Relaxed surfaces of Ba3GaSb3 (Cmce)

Miller indices refer to the conventional cell with roughly a = 21.1 Å, b = 7.2 Å, c = 14.1 Å. A slab's termination, or an adsorbate's site, needn't be the most stable one. Unless it was free, the lattice is the bulk crystal's, which may come from another functional.

A (001) slab (12 Ba, 4 Ga and 12 Sb atoms), relaxed in r2SCAN+rVV10:
28
Lattice="7.1733 0 0 3.5867 10.5867 0 0 0 26.9381" pbc="T T F"
Ba 2.126 0 7.885
Sb 1.484 3.376 8.245
Ba 5.056 3.724 8.239
Ba 8.642 6.862 8.239
Sb 5.071 7.21 8.245
Sb 5.706 0 8.463
Ga 7.179 1.817 9.927
Ga 3.592 8.77 9.927
Sb 1.455 0 11.379
Sb 5.707 3.385 11.633
Sb 9.294 7.201 11.633
Ba 2.14 3.661 11.76
Ba 5.726 6.926 11.76
Ba 4.968 0 11.968
Ba 1.381 0 14.97
Ba 5.726 3.661 15.178
Ba 9.313 6.926 15.178
Sb 2.12 3.385 15.305
Sb 5.707 7.201 15.305
Sb 5.042 0 15.559
Ga 3.592 1.817 17.011
Ga 7.179 8.77 17.011
Sb 2.12 0 18.475
Sb 5.071 3.376 18.693
Ba 1.469 3.724 18.699
Ba 5.056 6.862 18.699
Sb 8.658 7.21 18.693
Ba 5.713 0 19.053

A (100) slab (12 Ba, 4 Ga and 12 Sb atoms), relaxed in r2SCAN+rVV10:
28
Lattice="7.1733 0 0 0 14.1057 0 0 0 23.1413" pbc="T T F"
Ba 5.066 1.873 7.999
Ba 1.479 5.179 7.999
Ba 5.694 8.926 7.999
Ba 2.108 12.232 7.999
Sb 1.492 1.636 8.163
Sb 5.079 5.417 8.163
Sb 2.095 8.688 8.163
Sb 5.681 12.47 8.163
Ga 0 0 9.738
Ga 3.587 7.053 9.738
Sb 5.726 1.492 11.571
Ba 2.202 2.006 11.571
Ba 5.789 5.047 11.571
Sb 2.139 5.561 11.571
Sb 5.034 8.545 11.571
Ba 1.384 9.058 11.571
Ba 4.971 12.1 11.571
Sb 1.447 12.614 11.571
Ga 0 0 13.403
Ga 3.587 7.053 13.403
Sb 1.492 1.636 14.978
Sb 5.079 5.417 14.978
Sb 2.095 8.688 14.978
Sb 5.681 12.47 14.978
Ba 5.066 1.873 15.142
Ba 1.479 5.179 15.142
Ba 5.694 8.926 15.142
Ba 2.108 12.232 15.142
